Relaxed structures from a DFT study of interstitial H near the interface of monoclinic HfO2(001) on amorphous SiO2

They can include metastable forms and reference structures, such as a clean host or a free molecule. Learned potentials proposed many of the starting structures, and made any amorphous part.

A periodic cell (HHf50O178Si39, charge -1), relaxed in r2SCAN:
268
Lattice="11.4649 0 0 0.1224 11.5557 0 0 0 26.6217" pbc="T T T"
O 3.426 11.246 0.011
O 2.891 8.572 0.118
O 7.944 8.779 0.095
O 10.833 1.643 0.205
O 0.552 4.109 0.223
O 6.35 4.14 0.229
O 1.172 6.718 0.204
O 0.609 9.314 0.531
O 9.685 5.353 0.576
O 7.473 0.296 0.702
Hf 5.694 11.402 0.699
O 5.388 6.953 0.98
Hf 10.015 9.019 0.977
Hf 3.448 6.728 1.109
Hf 4.943 3.247 1.319
Hf 7.893 4.516 1.282
Hf 9.231 0.819 1.406
Hf 1.126 2.288 1.447
Hf 2.445 10.1 1.541
Hf 0.169 5.61 1.67
Hf 6.83 7.981 1.689
O 1.255 0.278 1.845
O 8.428 2.711 1.822
O 3.714 4.766 1.822
O 5.899 9.733 1.882
O 10.665 7.391 2.038
O 5.524 1.577 2.407
O 10.183 10.709 2.406
O 7.776 6.197 2.484
O 3.005 2.448 2.552
O 3.348 8.408 2.593
O 0.905 3.912 2.71
O 8.634 8.709 2.717
O 3.955 11.036 2.679
O 10.913 1.761 2.824
O 6.352 4.05 2.793
O 1.845 6.298 2.756
O 8.213 0.605 3.313
O 10.276 5.138 3.255
O 1.307 9.73 3.314
O 6.017 7.682 3.589
Hf 7.153 2.301 3.716
Hf 2.79 4.355 3.728
Hf 9.49 7.004 3.727
Hf 4.863 9.399 3.738
Hf 0.376 11.545 3.681
Hf 3.929 1.145 3.962
Hf 1.815 7.896 4.129
Hf 8.678 10.331 4.093
Hf 10.867 3.379 4.187
Hf 6.308 5.74 4.169
O 4.303 5.641 4.364
O 6.665 10.119 4.438
O 1.973 0.823 4.515
O 8.864 3.058 4.527
O 11.246 7.551 4.572
O 4.038 3.09 4.744
O 5.845 1.283 5.035
O 8.223 5.959 5.141
O 10.553 10.548 5.064
O 1.313 3.568 5.185
O 3.66 8.277 5.167
O 4.338 10.749 5.308
O 11.14 1.454 5.396
O 6.616 3.793 5.362
O 2.042 6.063 5.43
O 8.952 8.408 5.377
O 1.369 8.944 5.944
O 8.271 11.305 5.944
O 10.497 4.404 5.993
O 5.956 6.554 6.091
H 3.595 1.524 6.342
Hf 8.462 4.079 6.348
Hf 3.911 6.399 6.34
Hf 10.859 8.622 6.339
Hf 6.248 11.013 6.275
Hf 1.501 1.725 6.364
Hf 5.183 2.799 6.565
Hf 9.873 0.412 6.725
Hf 3.097 9.669 6.73
Hf 0.782 5.071 6.792
Hf 7.693 7.37 6.786
O 2.056 11.412 7.049
O 8.957 2.251 7.133
O 4.275 4.547 7.087
O 6.677 9.135 7.074
O 11.299 6.86 7.248
O 6.178 1.096 7.625
O 1.648 3.343 7.746
O 10.858 10.279 7.666
O 8.569 5.673 7.787
O 3.987 7.971 7.764
O 4.756 10.55 7.912
O 0.077 1.299 7.98
O 6.98 3.666 7.96
O 9.333 8.206 8.041
O 2.419 5.935 8.062
O 8.798 0.1 8.536
O 4.267 2.481 8.505
O 2.002 9.306 8.527
O 11.151 4.719 8.65
O 6.657 7.062 8.694
Hf 7.857 1.903 8.863
Hf 5.644 8.828 8.919
Hf 1.068 11.098 8.896
Hf 3.301 4.227 8.975
Hf 10.214 6.524 9.069
Hf 4.682 0.643 9.235
Hf 0.131 2.908 9.395
Hf 7.082 5.219 9.407
Hf 9.36 9.845 9.353
Hf 2.475 7.56 9.453
O 2.684 0.291 9.645
O 7.371 9.551 9.714
O 5.072 4.931 9.837
O 9.601 2.459 9.864
O 0.509 7.117 9.932
O 6.561 0.847 10.229
O 11.236 10.12 10.223
O 2.003 3.192 10.323
O 8.939 5.391 10.411
O 4.409 7.748 10.391
O 7.293 3.308 10.512
O 5.108 10.245 10.493
O 0.438 0.992 10.563
O 2.808 5.611 10.649
O 9.664 7.921 10.742
O 4.293 1.642 11.046
O 2.085 8.853 11.121
O 8.945 10.954 11.147
O 11.228 3.869 11.28
Hf 2.299 1.223 11.52
O 6.695 6.122 11.531
Hf 9.182 3.639 11.576
Hf 4.694 5.936 11.621
Hf 7.033 10.462 11.585
Hf 0.092 8.258 11.716
Hf 6.107 2.199 11.767
Hf 10.729 11.534 11.842
Hf 3.836 9.474 11.884
Hf 1.538 4.596 12.036
O 3.007 11.156 12.342
Hf 8.39 7.033 12.37
O 7.496 8.761 12.368
O 4.987 3.859 12.468
O 1.443 6.886 12.58
O 10.979 9.836 12.73
O 9.616 1.652 12.794
O 7.177 0.672 12.863
O 2.52 2.893 12.86
O 7.582 3.076 13.03
O 3.992 7.725 13.003
O 9.336 4.93 13.098
O 5.433 10.504 13.078
O 0.67 0.661 13.163
O 10.463 7.07 13.183
O 3.275 5.4 13.274
Si 3.985 3.111 13.533
O 4.753 1.596 13.6
Si 8.221 1.707 13.627
Si 2.703 6.892 13.588
O 0.468 4.787 13.671
Si 10.57 5.579 13.941
Si 5.003 0.046 14.228
O 1.581 9.822 14.27
O 8.046 6.922 14.361
Si 0.806 11.286 14.472
O 3.91 3.548 15.043
O 2.289 7.399 15.075
O 3.901 11.032 15.079
O 10.764 11.021 15.067
O 8.177 1.677 15.252
O 6.114 0.234 15.377
O 10.384 5.374 15.543
Si 1.583 8.787 15.533
O 8.918 9.111 15.552
O 1.497 0.406 15.728
Si 8.199 7.652 15.771
O 11.493 8.619 15.928
Si 10.321 9.758 15.994
Si 6.877 1.369 16.219
Si 2.879 11.111 16.311
O 5.982 2.717 16.447
O 6.743 7.813 16.438
Si 4.597 3.576 16.488
O 2.411 9.588 16.69
O 4.788 5.141 16.821
O 9.019 6.9 16.986
Si 10.236 5.844 17.078
O 3.491 2.954 17.478
O 10.22 10.291 17.499
O 3.406 0.302 17.576
O 0.135 6.558 17.581
O 7.225 0.751 17.671
O 4.546 7.696 17.675
Si 6.063 8.292 17.805
O 6.314 9.879 17.863
Si 4.181 6.134 17.955
O 2.599 5.961 18.11
O 9.992 4.67 18.217
Si 3.065 1.684 18.363
O 1.49 1.695 18.691
Si 7.035 11.065 18.694
Si 1.187 6.339 18.779
Si 10.057 10.548 19.069
O 6.612 7.685 19.223
O 4.924 5.667 19.311
O 10.738 0.337 19.442
O 8.46 10.661 19.37
O 3.985 1.759 19.672
Si 10.688 4.351 19.683
O 0.64 5.138 19.714
O 1.33 7.675 19.654
Si 0.374 1.441 19.845
O 5.95 11.4 19.835
O 10.733 9.336 19.908
O 10.99 2.8 19.979
Si 6.107 6.422 20.105
O 7.353 5.438 20.341
O 1.798 10.107 20.402
Si 0.716 8.89 20.5
Si 4.825 0.797 20.658
O 9.771 4.836 20.926
O 1.185 0.974 21.19
O 5.837 1.712 21.503
Si 2.21 11.204 21.541
O 3.809 11.521 21.483
Si 8.311 4.998 21.571
O 5.457 6.796 21.552
O 5.191 4.167 22.032
O 0.531 8.474 22.057
O 7.729 3.585 22.172
Si 6.233 2.977 22.409
Si 5.036 5.666 22.643
O 8.304 6.185 22.698
O 1.794 10.537 22.964
O 3.571 5.836 23.235
Si 0.756 9.344 23.413
O 6.055 2.41 23.921
O 6.051 5.745 23.9
O 10.796 9.897 23.915
Si 7.413 6.576 24.018
O 7.058 8.129 24.265
O 9.992 0.768 24.433
O 3.62 1.204 24.434
O 1.708 4.733 24.476
O 8.273 10.347 24.465
O 11.464 2.848 24.572
O 1.328 8.419 24.608
Si 3.239 5.123 24.669
O 10.709 5.35 24.823
Si 9.776 10.782 24.795
Si 4.756 2.303 24.871
O 4.106 3.769 24.913
O 1.091 0.454 25.175
Si 11.226 1.418 25.249
Si 0.388 4.272 25.217
O 8.2 6.044 25.327
Si 7.274 9.376 25.299
Si 2.612 0.816 25.673
O 5.97 10.204 25.74
Si 9.748 6.203 25.79
O 3.541 6.069 25.885
O 10.207 7.719 25.986
Si 1.381 8.205 26.209
O 5.148 1.806 26.388
O 9.933 10.722 26.415
O 2.388 2.168 26.539

A periodic cell (HHf50O178Si39, charge -1), relaxed in r2SCAN:
268
Lattice="11.4649 0 0 0.1224 11.5557 0 0 0 26.6217" pbc="T T T"
O 10.484 1.848 0.106
O 0.522 4.095 0.062
O 2.863 8.676 0.101
O 7.922 8.849 0.11
O 3.446 11.34 0.102
O 1.165 6.753 0.206
O 6.159 4.199 0.294
O 2.77 2.312 0.526
O 9.636 5.324 0.522
O 0.571 9.328 0.536
O 7.452 0.255 0.627
O 5.432 7.047 0.742
Hf 5.677 11.425 0.704
Hf 3.524 6.809 0.96
Hf 9.978 9.04 0.994
Hf 7.763 4.508 1.247
Hf 0.762 2.221 1.252
Hf 9.128 0.8 1.419
Hf 4.725 3.232 1.386
Hf 0.125 5.6 1.592
Hf 2.381 10.132 1.576
O 3.595 4.925 1.731
Hf 6.801 8 1.684
O 1.163 0.312 1.786
O 8.295 2.697 1.796
O 5.85 9.75 1.9
O 10.624 7.381 2.001
O 5.464 1.458 2.349
O 10.109 10.697 2.401
O 0.91 3.786 2.548
O 7.732 6.183 2.459
O 3.269 8.367 2.577
O 10.793 1.757 2.737
O 8.592 8.673 2.723
O 6.285 4.04 2.813
O 1.668 6.288 2.828
O 3.849 10.983 2.789
O 3.609 2.917 3.236
O 10.302 5.148 3.203
O 8.121 0.581 3.286
O 1.261 9.77 3.334
O 5.864 7.585 3.493
Hf 7.13 2.317 3.689
Hf 2.602 4.629 3.714
Hf 9.48 6.983 3.714
Hf 0.209 0.012 3.775
Hf 4.811 9.361 3.761
Hf 3.984 1.092 4.014
Hf 10.851 3.378 4.146
Hf 8.621 10.317 4.08
Hf 6.303 5.694 4.177
Hf 1.771 7.942 4.155
O 1.939 0.985 4.268
O 8.813 3.115 4.467
O 4.306 5.41 4.478
O 6.627 10.015 4.472
O 11.226 7.563 4.564
O 5.87 1.315 5.031
O 10.437 10.495 5.021
O 1.3 3.666 5.104
O 8.199 5.925 5.112
O 3.652 8.246 5.173
O 10.983 1.649 5.301
O 6.566 3.782 5.389
O 2.055 6.089 5.429
O 8.934 8.354 5.382
O 4.358 10.731 5.361
H 0.775 11.441 5.775
O 3.582 2.029 5.892
O 10.473 4.427 5.949
O 8.266 11.304 5.931
O 1.368 8.974 5.955
O 5.945 6.583 6.063
Hf 1.546 1.593 6.227
Hf 8.47 4.037 6.338
Hf 10.843 8.597 6.349
Hf 6.289 10.943 6.31
Hf 3.918 6.345 6.387
Hf 9.967 0.387 6.668
Hf 5.29 2.723 6.706
Hf 0.769 5.02 6.781
Hf 7.7 7.323 6.787
Hf 3.124 9.646 6.78
O 8.969 2.219 7.117
O 4.348 4.511 7.141
O 6.727 9.098 7.11
O 11.316 6.837 7.243
O 2.402 11.506 7.245
O 6.196 1.034 7.656
O 1.619 3.301 7.711
O 10.897 10.235 7.657
O 8.572 5.629 7.775
O 4.004 7.936 7.784
O 0.101 1.223 7.944
O 7.008 3.604 7.993
O 9.347 8.169 8.04
O 4.829 10.471 7.969
O 2.436 5.894 8.05
O 8.836 0.054 8.493
O 4.256 2.395 8.547
O 1.996 9.262 8.521
O 11.144 4.678 8.627
O 6.661 6.998 8.694
Hf 7.918 1.839 8.874
Hf 1.119 11.087 8.897
Hf 3.302 4.171 8.966
Hf 5.682 8.774 8.959
Hf 10.235 6.49 9.064
Hf 4.685 0.567 9.288
Hf 9.389 9.821 9.338
Hf 0.17 2.859 9.354
Hf 7.098 5.169 9.424
Hf 2.493 7.525 9.459
O 7.407 9.502 9.735
O 2.728 0.129 9.801
O 9.642 2.405 9.864
O 5.087 4.856 9.862
O 0.529 7.08 9.932
O 6.579 0.805 10.24
O 11.261 10.097 10.216
O 2.025 3.131 10.312
O 8.958 5.357 10.409
O 4.422 7.693 10.403
O 0.471 0.964 10.547
O 7.338 3.258 10.528
O 5.153 10.188 10.543
O 2.817 5.564 10.636
O 9.691 7.884 10.739
O 4.317 1.591 11.09
O 2.106 8.841 11.12
O 8.967 10.949 11.123
O 11.259 3.845 11.255
O 6.711 6.092 11.53
Hf 2.316 1.166 11.567
Hf 9.222 3.602 11.576
Hf 4.708 5.895 11.617
Hf 7.066 10.428 11.606
Hf 0.11 8.238 11.71
Hf 6.137 2.166 11.78
Hf 10.746 11.512 11.821
Hf 3.84 9.466 11.917
Hf 1.559 4.558 12.028
Hf 8.421 6.996 12.362
O 7.554 8.734 12.383
O 5.013 3.818 12.492
O 3.063 11.143 12.468
O 1.462 6.866 12.569
O 10.994 9.823 12.725
O 9.647 1.633 12.8
O 7.216 0.647 12.876
O 2.541 2.866 12.862
O 7.61 3.054 13.043
O 3.999 7.725 13.027
O 0.693 0.635 13.144
O 9.368 4.905 13.094
O 5.487 10.465 13.108
O 10.488 7.052 13.183
O 3.297 5.387 13.265
Si 4.006 3.062 13.543
O 4.774 1.556 13.634
Si 8.253 1.689 13.64
Si 2.715 6.874 13.587
O 0.492 4.762 13.665
Si 10.599 5.562 13.937
Si 5.033 0.002 14.253
O 1.593 9.79 14.27
O 8.076 6.898 14.358
Si 0.838 11.264 14.458
O 3.892 3.512 15.048
O 2.282 7.369 15.078
O 3.962 10.951 15.127
O 10.799 11.022 15.071
O 8.206 1.665 15.268
O 6.146 0.223 15.397
O 10.417 5.374 15.545
Si 1.584 8.762 15.537
O 8.935 9.121 15.528
O 1.551 0.392 15.694
Si 8.221 7.66 15.748
O 11.492 8.611 15.931
Si 10.335 9.762 15.99
Si 6.895 1.371 16.228
Si 2.901 11.079 16.317
O 6 2.726 16.43
O 6.762 7.847 16.403
Si 4.605 3.568 16.478
O 2.398 9.568 16.703
O 4.778 5.145 16.779
O 9.038 6.916 16.973
Si 10.257 5.863 17.072
O 3.526 2.946 17.498
O 10.218 10.298 17.497
O 3.401 0.287 17.589
O 0.155 6.578 17.58
O 4.567 7.705 17.646
O 7.215 0.777 17.7
Si 6.079 8.314 17.771
Si 4.2 6.143 17.921
O 6.311 9.903 17.862
O 2.621 5.981 18.117
O 10.008 4.702 18.223
Si 3.069 1.675 18.365
O 1.491 1.707 18.683
Si 7.029 11.079 18.711
Si 1.209 6.369 18.777
Si 10.06 10.571 19.065
O 6.651 7.698 19.175
O 4.972 5.664 19.258
O 10.735 0.366 19.436
O 8.462 10.675 19.375
O 1.356 7.717 19.639
O 3.967 1.735 19.691
Si 10.705 4.388 19.687
O 0.656 5.179 19.725
Si 0.375 1.469 19.837
O 10.757 9.374 19.914
O 5.943 11.39 19.867
O 11.003 2.834 19.975
Si 6.139 6.44 20.053
O 7.383 5.461 20.317
Si 0.74 8.921 20.498
O 1.821 10.14 20.45
Si 4.819 0.797 20.685
O 9.795 4.871 20.938
O 1.178 1.015 21.193
O 5.839 1.732 21.503
O 5.463 6.839 21.481
O 3.677 0.005 21.559
Si 8.324 5.03 21.56
Si 2.193 11.254 21.587
O 5.215 4.212 21.975
O 0.564 8.486 22.052
O 7.742 3.611 22.153
Si 6.238 3.019 22.375
Si 5.026 5.715 22.567
O 8.287 6.217 22.685
O 1.706 10.626 23.021
O 3.533 5.844 23.104
Si 0.736 9.348 23.414
O 6.045 2.491 23.899
O 6 5.839 23.851
O 10.754 9.826 23.924
Si 7.386 6.627 23.994
O 10.124 0.711 24.328
O 7.093 8.188 24.252
O 11.234 2.994 24.421
O 1.701 4.689 24.365
O 8.266 10.425 24.497
O 3.519 1.453 24.599
Si 3.206 5.199 24.569
O 1.32 8.434 24.607
O 10.707 5.515 24.756
Si 9.796 10.775 24.801
Si 4.798 2.451 24.911
O 4.138 3.916 24.935
Si 0.325 4.368 25.079
Si 11.087 1.619 25.213
O 8.145 6.047 25.302
Si 7.256 9.432 25.304
O 1.12 1.067 25.669
O 3.436 6.26 25.702
O 5.926 10.22 25.718
Si 9.686 6.24 25.777
Si 2.752 1.109 25.994
O 10.136 7.752 25.995
Si 1.365 8.243 26.21
O 5.218 1.856 26.374
O 9.973 10.772 26.413

A periodic cell (HHf50O178Si39, charge -1), relaxed in r2SCAN:
268
Lattice="11.4649 0 0 0.1224 11.5557 0 0 0 26.6217" pbc="T T T"
O 7.883 8.817 0.035
O 10.499 1.825 0.117
O 0.523 4.092 0.058
O 2.855 8.652 0.094
O 3.446 11.326 0.092
O 1.143 6.752 0.213
O 6.191 4.17 0.315
O 2.779 2.307 0.505
O 9.636 5.322 0.511
O 0.569 9.34 0.53
O 7.447 0.236 0.623
O 5.375 6.978 0.699
Hf 5.671 11.4 0.677
Hf 3.479 6.772 0.971
Hf 9.95 9.04 0.987
Hf 0.787 2.243 1.235
Hf 7.787 4.498 1.275
Hf 9.112 0.791 1.413
Hf 4.762 3.198 1.405
Hf 0.119 5.59 1.604
Hf 6.755 7.965 1.607
Hf 2.401 10.096 1.57
O 1.213 0.332 1.787
O 8.326 2.682 1.825
O 3.628 4.884 1.756
O 5.785 9.707 1.838
O 10.645 7.383 1.992
O 5.487 1.433 2.365
O 10.168 10.733 2.36
O 0.934 3.787 2.545
O 7.729 6.177 2.454
O 3.274 8.358 2.571
O 8.449 8.703 2.576
O 10.834 1.774 2.754
O 6.317 4.001 2.841
O 1.71 6.275 2.809
O 3.853 10.97 2.796
O 3.561 2.848 3.234
O 10.332 5.146 3.22
O 8.183 0.535 3.298
O 1.242 9.736 3.298
O 5.851 7.56 3.453
Hf 0.226 0.029 3.667
Hf 7.186 2.26 3.697
Hf 2.653 4.62 3.704
Hf 9.549 7.134 3.715
H 10.214 8.927 3.737
Hf 4.858 9.348 3.744
Hf 3.994 1.051 4.035
Hf 8.786 10.198 4.081
Hf 10.873 3.399 4.152
Hf 6.36 5.7 4.163
Hf 1.774 7.926 4.153
O 1.954 0.796 4.423
O 6.685 9.993 4.449
O 8.874 3.055 4.513
O 4.359 5.375 4.485
O 11.316 7.315 4.733
O 5.887 1.312 5.04
O 1.329 3.658 5.101
O 8.241 5.964 5.129
O 10.614 10.636 5.115
O 3.655 8.254 5.162
O 11.172 1.522 5.356
O 6.624 3.786 5.405
O 2.125 6.067 5.435
O 4.399 10.725 5.354
O 8.94 8.403 5.468
O 3.614 2.061 5.907
O 1.374 8.988 5.929
O 8.314 11.284 5.925
O 10.515 4.405 5.977
O 5.975 6.616 6.045
Hf 1.605 1.753 6.287
Hf 8.497 4.074 6.347
Hf 6.335 10.943 6.268
Hf 3.964 6.354 6.383
Hf 10.88 8.597 6.364
Hf 9.924 0.426 6.706
Hf 5.342 2.746 6.715
Hf 3.132 9.661 6.743
Hf 0.788 5.091 6.783
Hf 7.714 7.334 6.81
O 8.979 2.249 7.136
O 6.732 9.12 7.127
O 2.156 11.453 7.05
O 4.398 4.536 7.161
O 11.381 6.887 7.333
O 6.234 1.046 7.66
O 1.665 3.374 7.712
O 10.894 10.27 7.672
O 8.596 5.65 7.802
O 4.022 7.961 7.774
O 4.795 10.519 7.943
O 0.123 1.296 7.964
O 7.029 3.632 8.013
O 2.472 5.921 8.065
O 9.373 8.181 8.074
O 8.843 0.085 8.531
O 4.289 2.424 8.545
O 2.022 9.296 8.517
O 11.165 4.708 8.64
O 6.664 7.022 8.707
Hf 7.927 1.874 8.901
Hf 5.679 8.809 8.946
Hf 1.102 11.111 8.878
Hf 3.339 4.207 8.979
Hf 10.255 6.517 9.104
Hf 4.726 0.593 9.278
Hf 0.176 2.897 9.371
Hf 7.116 5.199 9.448
Hf 9.401 9.838 9.357
Hf 2.506 7.555 9.459
O 2.727 0.24 9.681
O 7.412 9.526 9.741
O 9.653 2.439 9.882
O 5.11 4.88 9.883
O 0.553 7.086 9.975
O 11.277 10.119 10.223
O 6.607 0.832 10.259
O 2.038 3.168 10.309
O 8.972 5.384 10.442
O 4.434 7.728 10.408
O 5.154 10.225 10.525
O 0.477 0.986 10.553
O 7.349 3.287 10.55
O 2.844 5.591 10.659
O 9.71 7.912 10.764
O 4.335 1.614 11.08
O 2.123 8.849 11.126
O 8.984 10.955 11.149
O 11.27 3.866 11.277
Hf 2.334 1.199 11.526
O 6.724 6.115 11.546
Hf 9.232 3.62 11.602
Hf 4.722 5.916 11.642
Hf 7.079 10.446 11.608
Hf 0.135 8.255 11.734
Hf 6.147 2.185 11.797
Hf 10.768 11.532 11.836
Hf 3.867 9.463 11.908
Hf 1.571 4.585 12.039
Hf 8.435 7.017 12.375
O 7.552 8.75 12.39
O 3.051 11.146 12.379
O 5.023 3.84 12.509
O 1.482 6.886 12.6
O 11.018 9.842 12.738
O 9.655 1.647 12.815
O 7.222 0.659 12.892
O 2.55 2.88 12.85
O 4.025 7.722 13.031
O 7.621 3.067 13.063
O 9.38 4.92 13.116
O 5.481 10.486 13.101
O 0.711 0.658 13.154
O 10.504 7.066 13.198
O 3.309 5.394 13.295
Si 4.006 3.078 13.549
O 4.784 1.573 13.623
Si 2.737 6.885 13.612
Si 8.261 1.698 13.656
O 0.508 4.779 13.68
Si 10.614 5.577 13.953
Si 5.043 0.025 14.249
O 1.614 9.818 14.279
O 8.089 6.914 14.367
Si 0.847 11.287 14.467
O 3.874 3.485 15.065
O 2.316 7.399 15.098
O 3.95 10.992 15.101
O 10.807 11.037 15.075
O 8.211 1.669 15.284
O 6.147 0.232 15.403
Si 1.609 8.791 15.548
O 8.955 9.128 15.54
O 10.429 5.386 15.557
O 1.549 0.416 15.711
Si 8.234 7.67 15.76
O 11.518 8.635 15.943
Si 10.351 9.777 15.998
Si 6.896 1.379 16.24
Si 2.914 11.113 16.316
O 6.002 2.735 16.434
O 6.772 7.854 16.408
Si 4.606 3.577 16.485
O 2.425 9.599 16.71
O 4.777 5.16 16.752
O 9.044 6.921 16.985
Si 10.265 5.872 17.084
O 3.543 2.978 17.535
O 10.229 10.316 17.503
O 3.436 0.321 17.575
O 0.159 6.593 17.59
O 4.574 7.711 17.646
O 7.211 0.782 17.712
Si 6.088 8.314 17.779
Si 4.204 6.147 17.909
O 6.327 9.901 17.869
O 2.625 5.987 18.106
O 10.023 4.703 18.227
Si 3.091 1.69 18.381
O 1.512 1.701 18.694
Si 7.037 11.08 18.721
Si 1.219 6.378 18.779
Si 10.072 10.579 19.073
O 4.978 5.651 19.238
O 6.652 7.689 19.181
O 10.749 0.372 19.449
O 8.474 10.684 19.382
O 1.377 7.728 19.635
O 3.984 1.732 19.709
Si 10.721 4.391 19.69
O 0.668 5.19 19.729
Si 0.393 1.471 19.849
O 10.769 9.376 19.912
O 5.948 11.377 19.876
O 11.027 2.84 19.979
Si 6.139 6.421 20.047
O 7.382 5.439 20.303
Si 0.753 8.925 20.497
O 1.83 10.148 20.454
Si 4.831 0.787 20.7
O 9.801 4.868 20.934
O 1.192 1.02 21.206
O 5.861 1.713 21.515
Si 8.326 5.021 21.549
O 5.457 6.81 21.474
O 3.687 0 21.573
Si 2.202 11.253 21.599
O 5.217 4.186 21.98
O 0.576 8.481 22.047
O 7.752 3.605 22.152
Si 6.252 3.005 22.383
Si 5.025 5.691 22.569
O 8.285 6.218 22.66
O 1.709 10.621 23.026
O 3.533 5.824 23.108
Si 0.736 9.34 23.412
O 6.009 5.82 23.844
O 6.066 2.478 23.909
O 10.748 9.816 23.905
Si 7.384 6.631 23.967
O 7.062 8.192 24.185
O 10.122 0.699 24.326
O 1.699 4.623 24.341
O 11.192 2.99 24.433
O 8.257 10.42 24.45
O 3.538 1.436 24.593
Si 3.194 5.163 24.564
O 1.311 8.424 24.606
O 10.723 5.526 24.753
Si 9.784 10.761 24.78
Si 4.812 2.437 24.913
O 4.154 3.901 24.927
Si 0.319 4.357 25.071
Si 11.082 1.606 25.215
Si 7.236 9.429 25.246
O 8.157 6.076 25.276
O 1.126 1.066 25.648
O 3.373 6.212 25.712
O 5.916 10.238 25.665
Si 9.693 6.247 25.769
Si 2.755 1.096 25.981
O 10.146 7.756 26.001
Si 1.346 8.24 26.211
O 5.228 1.844 26.379
O 9.945 10.748 26.393
